Relaxed structures from a DFT study of gaseous FeBr; name: iron monobromide

They can include metastable forms and fragments. An ion may have rearranged or come apart. Learned potentials proposed many of the starting structures.

The neutral form of FeBr (1 Br and 1 Fe atoms, sextet), relaxed in ωB97X-D3(BJ):
2
pbc="F F F"
Fe 0.082 -0.403 -1.09
Br -0.082 0.403 1.09

The cation of FeBr (1 Br and 1 Fe atoms, charge +1, quintet), relaxed in ωB97X-D3(BJ):
2
pbc="F F F"
Fe 0.112 -0.369 -1.023
Br -0.112 0.369 1.023

The anion of FeBr (1 Br and 1 Fe atoms, charge -1, quintet), relaxed in ωB97X-D3(BJ):
2
pbc="F F F"
Fe 0.07 -0.42 -1.139
Br -0.07 0.42 1.139
